Relaxed structures from a DFT study of the aqueous cleavage of the Si-H bond of Si(OH)-H on an edge of a ten-atom cage cut from silicon and capped with H, as on a (100) face (a cluster model of silicon) by HF; 3 further explicit waters

They can include metastable forms and fragments. Learned potentials proposed many of the starting structures.

The reactants' complex (1 F, 23 H, 4 O and 10 Si atoms, singlet), relaxed in B3LYP-D4 in a continuum of water:
38
pbc="F F F"
O 1.888 0.523 1.865
Si 0.521 -0.416 1.687
H 0.086 -0.718 3.077
Si 0.954 -2.434 0.559
Si 1.529 -2.014 -1.678
Si -0.216 -0.87 -2.753
Si -2.153 -2.196 -2.691
Si -2.754 -2.619 -0.462
Si -0.995 -3.746 0.607
Si -3.151 -0.58 0.631
Si -1.209 0.74 0.586
Si -0.643 1.159 -1.653
F 2.365 4.067 -0.47
O 0.689 4.358 1.228
O 1.566 2.874 3.247
O 3.198 1.47 -0.24
H 2.362 0.848 1.045
H 2.065 -3.164 1.237
H 2.776 -1.2 -1.74
H 1.795 -3.3 -2.382
H 0.162 -0.603 -4.172
H -1.907 -3.483 -3.4
H -3.267 -1.495 -3.39
H -3.986 -3.46 -0.421
H -1.367 -4.045 2.018
H -0.74 -5.043 -0.081
H -4.266 0.142 -0.044
H -3.56 -0.834 2.04
H -1.471 2.035 1.283
H -1.773 1.858 -2.328
H 0.55 2.043 -1.734
H 1.631 4.19 0.246
H 0.961 3.804 2.02
H -0.168 4.002 0.939
H 0.922 2.725 3.956
H 1.698 1.99 2.825
H 3.01 0.999 -1.066
H 2.902 2.394 -0.395

The products' complex (1 F, 23 H, 4 O and 10 Si atoms, singlet), relaxed in B3LYP-D4 in a continuum of water:
38
pbc="F F F"
O -0.605 2.098 -1.616
Si -1.543 0.887 -1.026
H 4.49 0.545 0.087
Si -1.519 0.826 1.326
Si -2.965 -0.874 2.051
Si -2.303 -2.927 1.126
Si -0.111 -3.394 1.826
Si 1.349 -1.72 1.064
Si 0.69 0.348 1.961
Si 1.256 -1.703 -1.281
Si -0.913 -1.158 -1.996
Si -2.39 -2.811 -1.219
F -3.088 1.192 -1.496
O -0.027 4.129 -0.071
O 2.025 2.16 -2.549
O 2.643 3.635 -0.312
H -0.45 2.919 -1.048
H -1.946 2.147 1.87
H -2.933 -0.962 3.537
H -4.359 -0.551 1.638
H -3.222 -4.003 1.599
H 0.321 -4.714 1.289
H -0.071 -3.467 3.313
H 2.74 -2.032 1.501
H 0.786 0.286 3.446
H 1.593 1.43 1.485
H 2.24 -0.738 -1.839
H 1.607 -3.057 -1.791
H -0.97 -1.056 -3.483
H -2.007 -4.128 -1.797
H -3.778 -2.501 -1.658
H -0.223 5.003 -0.442
H 2.527 3.063 -1.111
H 0.963 4.047 -0.094
H 2.431 1.28 -2.572
H 1.085 2.002 -2.307
H 3.774 0.777 0.194
H 2.904 3.023 0.394

An intermediate (1 F, 23 H, 4 O and 10 Si atoms, singlet), relaxed in B3LYP-D4 in a continuum of water:
38
pbc="F F F"
O 1.1 -0.123 2.617
Si -0.061 0.86 1.828
H -0.284 2.262 2.293
Si -1.593 0.036 0.221
Si -0.778 -1.515 -1.346
Si 0.913 -0.611 -2.694
Si 0.007 1.194 -3.888
Si -0.785 2.81 -2.381
Si -2.442 1.833 -1.041
Si 0.982 3.473 -0.993
Si 1.698 1.635 0.286
Si 2.621 0.149 -1.28
F -1.248 0.341 3.142
O -0.444 -3.662 2.101
O -1.842 -2.185 3.561
O 1.749 -2.543 1.666
H 0.777 -0.473 3.464
H -2.786 -0.614 0.848
H -0.271 -2.744 -0.671
H -1.919 -1.946 -2.207
H 1.404 -1.648 -3.65
H 1.048 1.794 -4.771
H -1.098 0.719 -4.769
H -1.357 3.963 -3.139
H -3.557 1.347 -1.906
H -3.021 2.866 -0.133
H 0.494 4.572 -0.106
H 2.065 4.062 -1.835
H 2.875 2.161 1.062
H 3.71 0.754 -2.104
H 3.22 -1.042 -0.604
H -1.636 -1.223 3.432
H 0.482 -3.196 1.88
H -0.92 -3.784 1.261
H -1.672 -2.371 4.498
H -1.023 -3.023 2.712
H 1.597 -1.593 1.92
H 1.993 -2.535 0.727

An intermediate (1 F, 23 H, 4 O and 10 Si atoms, singlet), relaxed in B3LYP-D4 in a continuum of water:
38
pbc="F F F"
O 0.718 -1.294 -1.506
Si -1.115 0.236 -1.21
H -1.216 -0.123 -2.641
Si -1.788 -1.285 0.449
Si 0.004 -2.392 1.476
Si 1.575 -0.827 2.244
Si 0.512 0.495 3.869
Si -1.309 1.626 2.909
Si -2.83 0.028 2.096
Si -0.492 3.013 1.197
Si 0.554 1.705 -0.452
Si 2.361 0.612 0.564
F -2.44 1.295 -1.152
O 0.55 1.728 -4.504
O -0.511 -3.611 -2.366
O 2.267 -0.169 -3.451
H -0.332 1.325 -4.479
H -2.769 -2.273 -0.09
H 0.629 -3.407 0.588
H -0.517 -3.121 2.67
H 2.726 -1.538 2.875
H 0.038 -0.364 4.991
H 1.476 1.482 4.434
H -1.975 2.462 3.952
H -4.04 0.705 1.552
H -3.272 -0.823 3.238
H -1.602 3.816 0.613
H 0.482 3.971 1.795
H 1.032 2.594 -1.552
H 3.22 1.639 1.223
H 3.216 -0.105 -0.417
H 0.333 -2.13 -1.857
H 1.692 0.539 -3.829
H 0.493 2.465 -3.875
H -0.505 -4.224 -1.613
H -1.45 -3.415 -2.508
H 2.988 0.303 -3.007
H 1.297 -0.939 -2.226
